Relaxed point defects in Zr2InN (P63/mmc)

Each is one defect in a periodic cell, named by the atoms that it adds and removes. Nearby atoms may have rearranged, and its site needn't be the most stable one. Unless it was free, the lattice is the bulk crystal's, which may come from another functional.

One interstitial He atom (HeIn14N14Zr28), relaxed in r2SCAN with the lattice free:
57
Lattice="6.5992 5.7151 0 1.6498 -8.5726 0 0 0 -14.9473" pbc="T T T"
N 1.648 -8.567 -14.92
N 3.296 -5.719 -14.92
N 1.653 -2.856 -14.925
N 4.946 -2.855 -14.925
N 3.299 -0.004 -14.925
N 6.605 -0.001 -14.92
N 4.949 2.858 -14.922
Zr 1.651 -4.758 -13.682
Zr 4.948 -4.764 -13.685
Zr 3.3 -1.905 -13.683
Zr 6.595 -1.906 -13.682
Zr 1.653 0.949 -13.682
Zr 4.951 0.952 -13.685
Zr 6.599 3.811 -13.685
In 1.65 -6.668 -11.211
In 3.293 -3.807 -11.209
In 6.595 -3.81 -11.208
In 4.95 -0.959 -11.209
In 1.656 -0.949 -11.209
In 3.302 1.902 -11.208
In 6.601 1.909 -11.208
Zr 1.652 -4.769 -8.732
Zr 4.943 -4.766 -8.734
Zr 3.3 -1.905 -8.735
Zr 6.604 -1.9 -8.732
Zr 4.956 0.949 -8.734
Zr 1.644 0.954 -8.732
Zr 6.599 3.817 -8.734
N 3.307 -5.714 -7.478
N 1.653 -2.861 -7.503
N 4.951 -2.853 -7.503
N 3.295 -0.001 -7.503
N 6.594 0.006 -7.478
N 4.949 2.858 -7.506
N 6.597 5.708 -7.478
Zr 1.65 -6.668 -6.267
Zr 3.317 -3.804 -6.234
Zr 6.589 -3.819 -6.242
Zr 1.647 -0.97 -6.234
Zr 4.935 -0.941 -6.234
Zr 3.312 1.9 -6.242
Zr 6.597 1.918 -6.242
In 1.644 -4.348 -3.763
In 6.243 -2.117 -3.763
In 2.012 0.75 -3.763
In 4.875 -4.891 -3.735
In 3.3 -1.905 -3.735
In 5.098 0.952 -3.735
In 6.525 3.939 -3.735
He 1.65 -6.668 -3.203
Zr 1.65 -6.668 -1.198
Zr 3.304 -3.809 -1.241
Zr 6.593 -3.812 -1.233
Zr 1.649 -0.957 -1.241
Zr 4.946 -0.949 -1.241
Zr 3.304 1.9 -1.233
Zr 6.601 1.911 -1.233
